Relaxed structures from a DFT study of Sb on Se's site in Zn4SeS3 (P-43m)

They can include metastable forms and reference structures, such as a clean host or a free molecule. Learned potentials proposed many of the starting structures, and made any amorphous part.

A periodic cell (S18SbSe5Zn24, charge -1), relaxed in r2SCAN:
48
Lattice="-5.4591 -5.4591 5.4591 -5.4591 5.4591 5.4591 -5.4591 0 -10.9182" pbc="T T T"
Zn -6.844 1.382 -6.893
Zn -9.526 -1.402 -6.849
Se -5.437 0.002 -5.489
S -8.145 2.683 -5.465
S -8.149 -2.684 -5.448
Zn -6.83 -1.369 -4.065
Zn -9.519 1.412 -4.066
Zn -9.49 -4.018 -4.028
S -13.616 -0.009 -2.751
S -2.766 0.007 -2.775
S -10.908 -2.68 -2.695
S -5.46 -2.722 -2.725
S -8.181 0.008 -2.731
S -10.917 2.678 -2.688
Zn -6.851 -4.046 -1.376
Zn -9.526 -1.359 -1.383
Zn -4.033 -1.406 -1.408
Zn -12.336 1.382 -1.376
Zn -6.854 1.411 -1.414
Zn -9.509 4.045 -1.42
S -8.188 -2.698 -0.002
Se -10.927 0.005 0.036
Se -5.448 0.005 -0.041
S -8.187 2.717 -0.004
Zn -9.527 -4.045 1.372
Zn -12.344 -1.405 1.404
Zn -6.85 -1.36 1.38
Zn -9.522 1.413 1.408
Zn -4.041 1.385 1.372
Zn -6.867 4.045 1.417
S -10.916 -2.721 2.72
S -5.467 -2.681 2.69
S -8.196 0.008 2.725
S -2.761 -0.008 2.746
S -5.459 2.68 2.685
S -13.611 0.007 2.769
Zn -6.888 -4.02 4.023
Zn -4.033 4.016 4.03
Zn -9.545 -1.369 4.062
Zn -6.858 1.41 4.062
S -8.226 -2.685 5.443
Sb -5.459 -5.458 5.456
Se -10.94 0.002 5.484
Se -5.457 0.003 5.457
S -8.23 2.683 5.458
Zn -6.85 -1.401 6.845
Zn -9.532 1.383 6.889
Zn -6.884 4.016 6.886

A periodic cell (S18SbSe5Zn24, charge +1, atomic moments summing to 1.2 μB), relaxed in r2SCAN:
48
Lattice="-5.4591 -5.4591 5.4591 -5.4591 5.4591 5.4591 -5.4591 0 -10.9182" pbc="T T T"
Zn -6.833 1.365 -6.875
S -8.135 -2.698 -5.495
Se -5.436 -0.011 -5.477
S -8.128 2.701 -5.466
Zn -12.276 -1.406 -4.097
Zn -9.503 1.408 -4.074
Zn -9.316 -3.953 -3.969
Zn -6.831 -1.37 -4.05
S -10.9 -2.751 -2.753
S -13.572 0.014 -2.785
S -10.912 2.764 -2.772
S -8.185 0.007 -2.741
S -2.774 -0.023 -2.749
S -5.454 2.725 -2.726
Zn -14.795 -1.429 -1.471
Zn -6.842 -4.04 -1.382
Zn -9.497 -1.394 -1.408
Zn -4.096 -1.406 -1.394
Zn -12.276 1.405 -1.424
Zn -6.86 1.398 -1.401
Zn -9.505 4.045 -1.402
S -8.189 -2.728 -0.001
Se -10.904 0 -0.019
Se -5.473 -0.003 0.013
S -8.187 2.72 -0.002
Zn -9.537 -4.041 1.38
Zn -12.281 -1.408 1.388
Zn -6.878 -1.396 1.406
Zn -9.515 1.398 1.397
Zn -4.102 1.405 1.418
Zn -6.871 4.046 1.399
Zn -1.583 -1.432 1.473
S -13.602 -0.023 2.745
S -8.192 0.007 2.736
S -10.922 2.724 2.721
S -5.475 -2.757 2.752
S -2.802 0.014 2.776
S -5.463 2.763 2.764
Zn -7.064 -3.955 3.973
Zn -9.548 -1.368 4.046
Zn -4.102 -1.404 4.089
Zn -6.87 1.408 4.066
S -8.246 -2.696 5.488
Se -10.941 -0.007 5.471
Se -5.459 0.023 5.457
S -8.242 2.705 5.458
Sb -5.46 5.443 5.454
Zn -9.541 1.367 6.87

A periodic cell (S18SbSe5Zn24, charge +3), relaxed in r2SCAN:
48
Lattice="-5.4591 -5.4591 5.4591 -5.4591 5.4591 5.4591 -5.4591 0 -10.9182" pbc="T T T"
Zn -9.648 -1.503 -6.68
Zn -6.999 1.255 -6.749
S -8.062 -2.693 -5.472
Se -5.421 -0.002 -5.491
S -8.232 2.729 -5.424
Zn -6.733 -1.366 -4.037
Zn -9.598 1.391 -4.045
Zn -8.968 -3.807 -3.787
S -11.061 -3.098 -2.95
S -2.73 -0.063 -2.784
S -8.152 0.024 -2.8
S -10.939 2.786 -2.765
S -13.667 0.015 -2.679
Zn -4.056 -1.433 -1.379
Zn -12.228 1.404 -1.422
Zn -6.842 1.43 -1.443
Zn -9.524 4.032 -1.402
Zn -9.173 -1.179 -1.191
Se -5.452 0.026 -0.079
S -8.113 -2.798 -0.022
Se -10.883 -0.038 -0.043
S -8.184 2.705 -0.046
Zn -9.509 -4.082 1.339
Zn -12.262 -1.433 1.347
Zn -6.823 -1.349 1.297
Zn -6.867 4.012 1.328
Zn -9.485 1.396 1.374
Zn -4.212 1.264 1.536
Zn -1.579 -1.348 1.574
S -5.38 -2.643 2.597
S -10.884 -2.766 2.665
S -8.124 -0.001 2.69
S -10.868 2.696 2.727
S -13.548 -0.081 2.762
S -5.527 2.738 2.769
S -2.957 -0.072 2.942
Zn -6.98 -3.846 3.509
Zn -9.646 -1.254 3.808
Zn -3.858 3.817 3.838
Zn -12.181 1.343 4.081
Zn -6.877 1.379 4.122
Se -10.821 -0.075 5.492
Se -5.542 -0.043 5.538
S -8.147 2.773 5.478
S -8.076 -3.057 5.568
Sb -6.056 -4.607 5.973
Zn -9.453 1.408 6.807
Zn -6.945 -1.38 6.874

A periodic cell (S18SbSe5Zn24, charge +3, atomic moments summing to 1.1 μB), relaxed in r2SCAN:
48
Lattice="-5.4591 -5.4591 5.4591 -5.4591 5.4591 5.4591 -5.4591 0 -10.9182" pbc="T T T"
Zn -6.944 1.262 -6.825
S -8.061 -2.666 -5.536
Se -5.403 0.021 -5.512
S -8.171 2.719 -5.471
Se -10.936 0.001 -5.428
Sb -11.256 -4.916 -4.917
Zn -6.733 -1.349 -4.065
Zn -9.518 1.389 -4.074
Zn -8.904 -3.885 -3.884
S -11.093 -3.158 -3.151
S -8.132 0.021 -2.797
S -13.627 0.008 -2.718
S -2.758 -0.027 -2.741
S -10.871 2.739 -2.743
Zn -4.087 -1.393 -1.383
Zn -12.226 1.371 -1.424
Zn -6.83 1.432 -1.424
Zn -9.479 4.043 -1.379
Zn -9.134 -1.123 -1.141
S -8.129 -2.771 0.015
Se -10.891 -0.031 -0.028
Se -5.493 -0.009 -0.017
S -8.174 2.707 -0.013
Zn -9.526 -4.053 1.387
Zn -12.243 -1.446 1.367
Zn -6.839 -1.386 1.418
Zn -9.501 1.404 1.395
Zn -4.198 1.401 1.398
Zn -6.889 4.067 1.365
Zn -1.645 -1.631 1.643
S -5.458 -2.761 2.744
S -10.896 -2.742 2.702
S -8.178 0.005 2.716
S -10.886 2.729 2.714
S -13.507 -0.071 2.783
S -2.881 -0.032 2.758
S -5.524 2.763 2.771
Zn -7.136 -3.845 3.837
Zn -3.819 3.812 3.812
Zn -9.579 -1.335 3.978
Zn -4.159 -1.442 4.129
Zn -12.2 1.417 4.092
Zn -6.883 1.371 4.08
S -8.336 -2.703 5.445
Se -10.902 -0.022 5.484
S -8.207 2.721 5.462
Zn -6.951 -1.373 6.754
Zn -9.536 1.372 6.849

A periodic cell (S18SbSe5Zn24, atomic moments summing to 0.6 μB), relaxed in r2SCAN:
48
Lattice="-5.4591 -5.4591 5.4591 -5.4591 5.4591 5.4591 -5.4591 0 -10.9182" pbc="T T T"
Zn -6.852 1.402 -6.873
Zn -9.552 -1.425 -6.82
Sb -10.908 -5.451 -5.465
Se -5.471 -0.015 -5.488
S -8.169 2.738 -5.476
S -8.177 -2.734 -5.447
Zn -12.273 -1.424 -4.095
Zn -6.856 -1.39 -4.057
Zn -9.511 1.424 -4.075
Zn -9.423 -4.074 -3.943
S -13.561 0.014 -2.797
S -2.807 -0.023 -2.814
S -10.896 -2.714 -2.708
S -5.462 -2.728 -2.732
S -8.191 0.014 -2.743
S -10.919 2.743 -2.735
Zn -6.823 -4.039 -1.356
Zn -9.512 -1.368 -1.391
Zn -4.066 -1.403 -1.409
Zn -12.308 1.405 -1.394
Zn -6.859 1.403 -1.412
Zn -9.505 4.051 -1.4
S -8.187 -2.71 0.001
Se -10.916 0.012 0.012
Se -5.462 -0.004 -0.016
S -8.186 2.717 -0.004
Zn -9.558 -4.04 1.35
Zn -12.315 -1.398 1.399
Zn -6.86 -1.383 1.402
Zn -9.514 1.406 1.409
Zn -4.071 1.396 1.381
Zn -6.861 4.046 1.394
Zn -1.521 -1.386 1.499
S -10.914 -2.726 2.727
S -5.472 -2.738 2.726
S -8.183 0.011 2.739
S -5.455 2.722 2.708
S -13.569 -0.017 2.807
S -2.808 0.017 2.791
Zn -6.99 -4.076 3.952
Zn -9.525 -1.385 4.053
Zn -6.854 1.42 4.062
S -8.202 -2.729 5.445
Se -10.905 -0.006 5.483
Se -5.455 0.019 5.456
S -8.204 2.736 5.462
Zn -9.514 1.394 6.873
Zn -9.426 -1.383 9.409

A periodic cell (S18SbSe5Zn24, charge +2, atomic moments summing to 0.6 μB), relaxed in r2SCAN:
48
Lattice="-5.4591 -5.4591 5.4591 -5.4591 5.4591 5.4591 -5.4591 0 -10.9182" pbc="T T T"
S -8.211 -0.027 -8.132
Zn -9.537 -1.384 -6.818
Zn -6.867 1.349 -6.834
S -8.172 -2.738 -5.486
S -8.189 2.716 -5.469
Se -10.908 -0.013 -5.442
Se -5.439 -0.038 -5.435
Zn -12.296 -1.381 -4.079
Zn -9.528 1.406 -4.065
Zn -6.854 -1.401 -4.018
Zn -9.315 -3.817 -3.861
S -8.2 0.004 -2.75
S -10.959 -2.756 -2.732
S -13.598 -0.017 -2.747
S -10.915 2.735 -2.727
S -5.513 2.773 -2.708
S -2.255 -0.233 -2.249
Zn -6.857 -4.074 -1.426
Zn -9.54 -1.356 -1.436
Zn -12.286 1.374 -1.407
Zn -6.888 1.379 -1.403
Zn -9.511 4.034 -1.39
Zn -4.054 -1.538 -1.303
S -8.177 -2.701 -0.052
Se -5.428 -0.011 -0.08
Se -10.916 -0.007 0.003
S -8.189 2.72 0.011
Zn -9.821 -3.713 1.111
Zn -6.864 -1.322 1.321
Zn -12.355 -1.374 1.364
Zn -4.024 1.282 1.361
Zn -9.517 1.391 1.393
Zn -6.775 3.917 1.411
Zn -1.572 -1.525 1.526
S -5.417 -2.645 2.642
S -13.689 -0.012 2.709
S -8.202 -0.026 2.706
S -5.413 2.557 2.692
S -10.901 2.715 2.727
Zn -7.067 -3.513 3.856
Zn -9.592 -1.308 4.048
Zn -6.865 1.315 4.058
Sb -5.891 5.189 5.025
S -8.287 -2.642 5.499
Se -11.007 -0.014 5.489
S -8.226 2.559 5.51
Zn -9.562 1.282 6.893
Zn -9.395 -1.526 9.344

A periodic cell (S18SbSe5Zn24, charge +2, atomic moments summing to 1.7 μB), relaxed in r2SCAN:
48
Lattice="-5.4591 -5.4591 5.4591 -5.4591 5.4591 5.4591 -5.4591 0 -10.9182" pbc="T T T"
Zn -6.824 1.387 -6.848
S -8.164 -2.709 -5.48
Se -5.456 -0.009 -5.467
S -8.17 2.721 -5.445
Zn -9.503 1.375 -4.057
Zn -6.828 -1.374 -4.032
Zn -9.312 -3.873 -3.87
S -10.922 -2.707 -2.721
S -8.182 0 -2.733
S -2.755 -0.018 -2.747
S -10.89 2.726 -2.724
S -5.458 2.721 -2.732
Zn -6.83 -4.045 -1.377
Zn -9.482 -1.371 -1.374
Zn -4.102 -1.395 -1.401
Zn -12.287 1.385 -1.378
Zn -6.866 1.411 -1.406
Zn -9.503 4.064 -1.374
S -8.187 -2.74 -0.003
Se -10.905 0.004 0.003
Se -5.474 0.003 -0.008
S -8.19 2.725 -0.001
Zn -9.548 -4.043 1.372
Zn -12.275 -1.396 1.397
Zn -6.894 -1.37 1.372
Zn -9.512 1.409 1.405
Zn -4.086 1.382 1.371
Zn -6.874 4.064 1.369
S -5.452 -2.708 2.715
S -13.622 -0.018 2.74
S -8.194 0.002 2.73
S -2.738 0.022 2.738
S -10.918 2.722 2.728
S -5.486 2.723 2.716
Zn -7.064 -3.872 3.863
Zn -3.872 3.866 3.869
Zn -9.55 -1.373 4.028
Zn -4.082 -1.383 4.082
Zn -6.872 1.375 4.056
S -8.207 2.722 5.44
Sb -5.459 -5.446 5.457
S -8.211 -2.708 5.472
Se -10.92 -0.008 5.462
Se -5.457 0.017 5.457
Zn -6.835 -1.383 6.833
Zn -9.552 1.386 6.844
Zn -7.046 3.868 7.043
S -8.177 0.024 8.177

A periodic cell (S18SbSe5Zn24, charge +5), relaxed in r2SCAN:
48
Lattice="-5.4591 -5.4591 5.4591 -5.4591 5.4591 5.4591 -5.4591 0 -10.9182" pbc="T T T"
Zn -9.698 -1.651 -6.627
Zn -6.887 1.382 -6.633
S -8.072 -2.736 -5.497
Se -10.859 0.043 -5.509
Se -5.418 -0.031 -5.5
S -8.228 2.768 -5.432
Zn -6.722 -1.393 -4.036
Zn -9.483 1.366 -4.042
Zn -12.596 3.502 -3.764
Zn -8.948 -3.781 -3.73
S -11.007 -2.925 -2.92
S -2.765 -0.067 -2.796
S -8.119 -0.018 -2.796
S -5.438 2.673 -2.793
S -13.624 0.044 -2.703
S -10.833 2.702 -2.705
Zn -4.101 -1.411 -1.438
Zn -12.185 1.334 -1.375
Zn -6.846 1.424 -1.444
Zn -9.452 4.067 -1.376
Zn -9.109 -1.148 -1.123
Se -5.474 -0.018 -0.076
S -8.092 -2.809 0.007
Se -10.859 -0.061 -0.005
S -8.161 2.704 -0.045
Sb -1.056 0.923 0.964
Zn -9.53 -4.076 1.327
Zn -6.811 -1.39 1.345
Zn -6.886 4.034 1.323
Zn -12.253 -1.433 1.365
Zn -9.473 1.419 1.356
Zn -4.369 1.41 1.399
S -2.664 0.055 2.612
S -5.377 -2.75 2.668
S -8.119 -0.003 2.664
S -10.874 2.674 2.715
S -13.54 -0.072 2.755
S -5.527 2.786 2.779
Zn -7.172 -3.78 3.501
Zn -9.722 -1.181 3.714
Zn -6.883 1.367 4.045
Zn -12.191 1.353 4.083
S -8.222 2.697 5.404
S -8.082 -2.86 5.526
Se -10.858 -0.101 5.457
Zn -6.828 -1.187 6.829
Zn -9.505 1.312 6.778
Zn -9.268 -1.633 9.256

A periodic cell (S18SbSe5Zn24, charge +4, atomic moments summing to 0.5 μB), relaxed in r2SCAN:
48
Lattice="-5.4591 -5.4591 5.4591 -5.4591 5.4591 5.4591 -5.4591 0 -10.9182" pbc="T T T"
Zn -7.059 -1.525 -9.313
S -8.209 0.002 -8.086
Zn -9.228 3.793 -7.017
Zn -9.484 -1.39 -6.724
Zn -6.838 1.32 -6.72
S -8.173 -2.782 -5.44
Se -10.921 -0.051 -5.39
Se -5.434 -0.074 -5.373
S -8.182 2.687 -5.371
Zn -12.253 -1.407 -3.961
Zn -6.875 -1.411 -3.993
Zn -9.545 1.365 -4.006
Zn -9.249 -3.848 -3.773
S -10.937 -2.825 -2.664
S -13.612 -0.012 -2.653
S -8.202 -0.028 -2.688
S -10.922 2.751 -2.728
S -2.674 0.01 -2.551
S -5.525 2.755 -2.645
Zn -9.582 -1.362 -1.428
Zn -6.927 1.388 -1.361
Zn -12.228 1.383 -1.344
Zn -9.541 4.013 -1.343
Zn -4.218 -1.568 -1.243
Se -5.445 0.047 -0.005
S -8.142 -2.781 0.08
Se -10.896 -0.042 0.052
S -8.22 2.702 0.061
Zn -9.745 -3.93 1.375
Zn -12.324 -1.387 1.418
Zn -6.821 -1.233 1.436
Zn -9.531 1.369 1.443
Zn -6.817 3.879 1.413
Zn -6.818 -4.106 1.525
Zn -4.139 1.333 1.536
S -5.407 -2.705 2.681
S -13.679 -0.069 2.772
S -8.195 0.001 2.793
S -10.939 2.685 2.758
S -5.473 2.716 2.86
Zn -9.415 -1.522 3.98
Zn -12.292 1.308 4.002
Zn -6.841 1.314 4.139
Sb -6.742 -4.707 4.885
Se -10.863 -0.069 5.514
S -8.141 2.718 5.466
S -8.186 -2.811 5.584
Zn -9.37 1.386 6.89

A periodic cell (S18SbSe5Zn24, charge +3), relaxed in r2SCAN:
48
Lattice="-5.4591 -5.4591 5.4591 -5.4591 5.4591 5.4591 -5.4591 0 -10.9182" pbc="T T T"
S -8.205 -0.045 -8.146
Zn -6.876 1.371 -6.83
Zn -9.441 -1.454 -6.716
Se -10.852 -0.022 -5.455
Se -5.442 -0.027 -5.457
S -8.19 2.755 -5.49
S -8.064 -2.773 -5.416
Zn -12.242 -1.409 -4.11
Zn -9.467 1.407 -4.089
Zn -6.805 -1.377 -3.986
Zn -9.278 -3.833 -3.802
Zn -12.468 3.857 -3.782
S -10.947 -2.764 -2.735
S -13.478 -0.043 -2.731
S -8.173 0.01 -2.738
S -10.817 2.748 -2.718
S -2.28 -0.156 -2.334
Zn -9.56 -1.348 -1.472
Zn -6.811 -4.014 -1.44
Zn -12.202 1.375 -1.4
Zn -6.871 1.385 -1.396
Zn -9.44 4.072 -1.356
Zn -3.988 -1.491 -1.287
S -8.206 -2.707 -0.062
Se -10.863 -0.002 0.029
Se -5.419 -0.032 -0.026
S -8.146 2.73 0.028
Zn -9.834 -3.728 1.134
Zn -7.183 -1.081 1.13
Zn -12.34 -1.371 1.346
Zn -4.048 1.315 1.4
Zn -9.509 1.444 1.41
Zn -6.73 3.95 1.381
S -13.612 -0.004 2.745
S -5.403 2.617 2.708
S -10.968 -2.672 2.766
S -8.216 0.032 2.791
S -10.839 2.77 2.762
S -5.288 -3.19 3.162
Zn -7.54 -3.37 3.683
Zn -9.683 -1.241 4.079
Zn -6.774 1.358 4.078
Sb -5.75 -5.202 4.743
Se -10.987 0.107 5.534
S -8.1 2.659 5.534
S -8.397 -2.549 5.552
Zn -9.384 1.254 6.891
Zn -9.428 -1.451 9.368

A periodic cell (S18SbSe5Zn24, charge +2, atomic moments summing to 0.6 μB), relaxed in r2SCAN:
48
Lattice="-5.4591 -5.4591 5.4591 -5.4591 5.4591 5.4591 -5.4591 0 -10.9182" pbc="T T T"
Zn -6.926 1.28 -6.927
S -7.998 -2.637 -5.554
Se -5.403 0.053 -5.536
S -8.135 2.703 -5.482
Se -10.959 -0.02 -5.393
Sb -11.087 -5.08 -5.06
Zn -8.892 -4.108 -4.144
Zn -6.725 -1.329 -4.082
Zn -9.53 1.412 -4.091
S -11.068 -3.253 -3.25
S -8.119 0.05 -2.801
S -10.884 2.802 -2.806
S -13.594 -0.001 -2.722
S -2.791 -0.029 -2.737
Zn -14.769 -1.522 -1.521
Zn -12.197 1.417 -1.477
Zn -6.759 -4.026 -1.371
Zn -4.098 -1.391 -1.356
Zn -6.821 1.444 -1.401
Zn -9.483 4.062 -1.412
Zn -9.133 -1.118 -1.166
S -8.13 -2.747 0.021
Se -10.887 -0.017 -0.047
Se -5.506 -0.004 0.027
S -8.186 2.725 -0.007
Zn -9.524 -4.048 1.38
Zn -12.233 -1.454 1.368
Zn -9.507 1.41 1.404
Zn -6.892 4.061 1.403
Zn -1.668 -1.473 1.538
Zn -6.84 -1.406 1.467
Zn -4.193 1.418 1.452
S -10.882 -2.736 2.712
S -8.181 0.02 2.739
S -10.892 2.749 2.719
S -5.496 -2.799 2.808
S -13.463 -0.069 2.789
S -2.948 -0.04 2.804
S -5.516 2.804 2.843
Zn -7.16 -3.924 3.956
Zn -9.588 -1.315 4.012
Zn -6.885 1.383 4.126
Zn -4.165 -1.459 4.162
S -8.388 -2.694 5.455
Se -10.931 -0.006 5.507
S -8.258 2.699 5.49
Zn -6.944 -1.459 6.77
Zn -9.552 1.361 6.901

A periodic cell (S18SbSe5Zn24, atomic moments summing to 0.6 μB), relaxed in r2SCAN:
48
Lattice="-5.4591 -5.4591 5.4591 -5.4591 5.4591 5.4591 -5.4591 0 -10.9182" pbc="T T T"
Zn -6.862 1.398 -6.868
Se -5.472 -0.02 -5.496
S -8.192 2.723 -5.479
S -8.173 -2.721 -5.448
Zn -12.277 -1.45 -4.087
Zn -6.858 -1.385 -4.063
Zn -9.537 1.413 -4.077
Zn -9.438 -4.064 -3.962
S -13.569 -0.013 -2.789
S -2.816 -0.047 -2.811
S -10.941 2.744 -2.759
S -10.897 -2.721 -2.694
S -8.204 0.004 -2.749
S -5.463 2.712 -2.733
Zn -6.842 -4.059 -1.36
Zn -9.522 -1.369 -1.386
Zn -4.089 -1.434 -1.42
Zn -12.315 1.409 -1.403
Zn -6.875 1.385 -1.41
Zn -9.527 4.031 -1.416
S -8.192 -2.723 0.003
Sb -16.355 -0.004 -0.001
Se -10.933 0.001 0.009
Se -5.479 -0.033 -0.021
S -8.203 2.7 -0.01
Zn -9.563 -4.051 1.345
Zn -12.322 -1.417 1.395
Zn -6.87 -1.409 1.409
Zn -1.581 -1.405 1.449
Zn -9.526 1.391 1.402
Zn -4.1 1.36 1.383
Zn -6.874 4.024 1.378
S -5.489 -2.778 2.743
S -8.201 -0.014 2.735
S -10.939 2.712 2.722
S -5.474 2.691 2.695
S -13.59 -0.032 2.793
S -2.814 -0.002 2.788
Zn -7.04 -4.076 3.952
Zn -9.54 -1.405 4.059
Zn -4.105 -1.444 4.101
Zn -6.861 1.389 4.058
S -8.238 2.689 5.448
S -8.223 -2.749 5.459
Se -10.922 -0.019 5.482
Se -5.468 -0.006 5.458
Zn -9.523 1.354 6.883
Zn -9.465 -1.408 9.399

A periodic cell (S18SbSe5Zn24, charge +3), relaxed in r2SCAN:
48
Lattice="-5.4591 -5.4591 5.4591 -5.4591 5.4591 5.4591 -5.4591 0 -10.9182" pbc="T T T"
S -8.259 -0.025 -8.008
Zn -9.248 3.806 -7.015
Zn -9.551 -1.443 -6.714
Zn -6.879 1.311 -6.715
S -8.181 -2.79 -5.431
Se -10.939 -0.059 -5.364
Se -5.433 -0.064 -5.355
S -8.196 2.705 -5.356
Zn -12.276 -1.438 -3.967
Zn -6.902 -1.408 -3.996
Zn -9.596 1.404 -3.98
Zn -9.257 -3.87 -3.777
S -11.001 2.848 -2.811
S -10.939 -2.84 -2.65
S -13.619 -0.018 -2.661
S -8.228 -0.018 -2.686
S -5.501 2.776 -2.642
S -2.598 -0.049 -2.461
Zn -9.578 -1.386 -1.408
Zn -12.238 1.445 -1.416
Zn -6.933 1.411 -1.38
Zn -9.584 3.993 -1.37
Zn -4.225 -1.595 -1.231
Se -5.426 0.101 -0.052
Se -10.915 -0.007 0.008
S -8.123 -2.811 0.092
S -8.241 2.7 0.059
Zn -1.592 -1.226 1.33
Zn -9.72 -3.94 1.404
Zn -12.303 -1.368 1.403
Zn -6.815 -1.187 1.36
Zn -9.546 1.354 1.452
Zn -6.852 3.873 1.453
Zn -4.108 1.315 1.571
Zn -6.787 -4.086 1.689
S -5.331 -2.572 2.523
S -13.676 -0.086 2.778
S -8.203 -0.033 2.786
S -10.97 2.671 2.764
S -5.476 2.692 2.865
Zn -12.282 1.264 4.04
Zn -9.356 -1.575 4.057
Zn -6.86 1.296 4.143
Sb -6.53 -4.804 4.956
S -8.169 2.666 5.445
Se -10.881 -0.111 5.544
S -8.107 -2.921 5.614
Zn -9.373 1.379 6.872

A periodic cell (S18SbSe5Zn24, charge +5), relaxed in r2SCAN:
48
Lattice="-5.4591 -5.4591 5.4591 -5.4591 5.4591 5.4591 -5.4591 0 -10.9182" pbc="T T T"
S -8.16 -0.006 -8.139
Zn -9.216 3.776 -6.995
Zn -9.394 -1.308 -6.68
Zn -6.821 1.33 -6.731
S -8.176 -2.794 -5.436
Se -5.437 -0.076 -5.388
Se -10.917 -0.043 -5.394
S -8.173 2.661 -5.366
Zn -12.253 -1.385 -3.962
Zn -6.866 -1.415 -4.001
Zn -9.51 1.333 -3.998
Zn -9.268 -3.847 -3.769
Zn -12.499 3.782 -3.701
S -10.953 -2.811 -2.683
S -8.183 -0.048 -2.686
S -10.861 2.68 -2.658
S -13.602 -0.022 -2.62
S -2.673 0.048 -2.59
S -5.553 2.726 -2.618
Zn -9.633 -1.319 -1.475
Zn -6.926 1.337 -1.326
Zn -12.212 1.35 -1.286
Zn -9.504 4.023 -1.323
Zn -4.208 -1.564 -1.22
S -8.194 -2.759 0.053
Se -10.882 -0.062 0.098
Se -5.459 -0.016 0.069
S -8.197 2.695 0.068
Zn -6.885 -4.136 1.327
Zn -9.787 -3.927 1.379
Zn -12.333 -1.413 1.429
Zn -6.994 -1.217 1.421
Zn -9.527 1.395 1.446
Zn -6.784 3.852 1.407
Zn -4.129 1.322 1.528
S -5.545 -2.836 2.844
S -13.68 -0.066 2.762
S -8.216 0.047 2.844
S -10.915 2.714 2.759
S -5.446 2.711 2.858
Zn -9.451 -1.512 3.939
Zn -12.286 1.327 3.935
Zn -6.827 1.356 4.169
Sb -6.616 -4.347 4.56
S -8.208 -2.755 5.545
Se -10.862 -0.067 5.493
S -8.146 2.737 5.531
Zn -9.353 1.29 6.881

A periodic cell (S36SbSe11Zn48, charge -1), relaxed in r2SCAN:
96
Lattice="5.4591 10.9182 5.4591 5.4591 5.4591 -10.9182 -5.4591 10.9182 -5.4591" pbc="T T T"
Zn 1.429 17.809 -14.946
Zn 1.392 14.976 -12.341
Zn 4.067 23.27 -12.309
Se 0.012 10.912 -10.921
S 2.726 13.64 -10.924
Se -0.001 16.381 -10.923
S 2.735 19.117 -10.908
Zn 4.054 9.497 -9.527
Zn 1.406 12.313 -9.517
Zn -1.405 14.972 -9.535
Zn 4.057 14.962 -9.534
Zn 1.404 17.771 -9.521
Zn 4.059 20.454 -9.516
S 2.723 10.911 -8.189
S 0 13.644 -8.199
S 5.451 13.639 -8.19
S 2.738 16.367 -8.199
S 5.452 19.11 -8.199
S 2.716 21.827 -8.176
S 8.184 21.837 -8.19
S 5.459 8.235 -8.141
S 5.45 24.516 -8.143
Zn 4.051 6.856 -6.882
Zn 1.384 9.513 -6.862
Zn -1.423 12.315 -6.861
Zn 4.053 12.305 -6.868
Zn 1.396 14.966 -6.879
Zn 6.872 14.97 -6.868
Zn 4.076 17.759 -6.868
Zn 1.385 20.423 -6.853
Zn 6.849 20.442 -6.868
Zn 6.86 9.544 -6.84
Zn 4.05 23.214 -6.834
S 2.719 8.185 -5.457
Se -0.004 10.922 -5.458
S 2.726 13.64 -5.468
S -2.684 13.695 -5.455
Se 0.016 16.374 -5.483
Se 5.471 16.368 -5.461
S 2.743 19.095 -5.48
S 8.149 19.139 -5.464
Se -0.001 5.452 -5.447
Se 5.433 10.914 -5.444
S 8.13 13.599 -5.45
Zn 1.401 6.853 -4.052
Zn -1.421 9.517 -4.065
Zn 4.04 9.506 -4.062
Zn 1.401 12.313 -4.052
Zn -1.379 15.003 -4.057
Zn 4.066 14.964 -4.074
Zn 1.414 17.756 -4.087
Zn 6.887 17.768 -4.056
Zn 4.083 20.42 -4.085
Zn 6.831 12.296 -4.046
Zn 9.482 14.937 -4.027
S 0.009 19.056 -2.787
S 2.78 21.819 -2.774
S 2.728 5.451 -2.735
S -0.005 8.181 -2.73
S 5.451 8.18 -2.733
S -2.685 10.924 -2.685
S 2.721 10.908 -2.718
S 5.44 13.636 -2.717
S 0.013 13.659 -2.722
S -2.717 16.389 -2.717
S 2.742 16.367 -2.743
S 8.143 16.361 -2.682
S 5.463 19.096 -2.738
Zn 1.391 4.037 -1.403
Zn -1.397 6.843 -1.396
Zn 4.051 6.845 -1.406
Zn 1.386 9.502 -1.4
Zn -1.38 12.321 -1.38
Zn 4.055 12.3 -1.382
Zn 1.405 14.996 -1.397
Zn 6.835 14.96 -1.376
Zn 4.084 17.755 -1.408
Zn 1.431 20.397 -1.437
Se 0.005 5.451 0.006
S 2.73 8.179 -0.006
Se 0.001 10.91 0.002
Se 5.459 10.909 0.012
S 2.722 13.649 -0.006
S 8.177 13.635 0.006
Se 0.003 16.391 0.004
S 2.776 19.061 -0.01
Sb 0.002 21.828 0.001
Zn 1.405 6.852 1.406
Zn 4.052 9.511 1.413
Zn 1.387 12.317 1.387
Zn 6.863 12.308 1.43
Zn 4.049 14.986 1.39
Zn 1.407 17.798 1.405
S 2.688 10.916 2.687
S 5.454 13.682 2.687
Zn 4.031 12.338 4.027
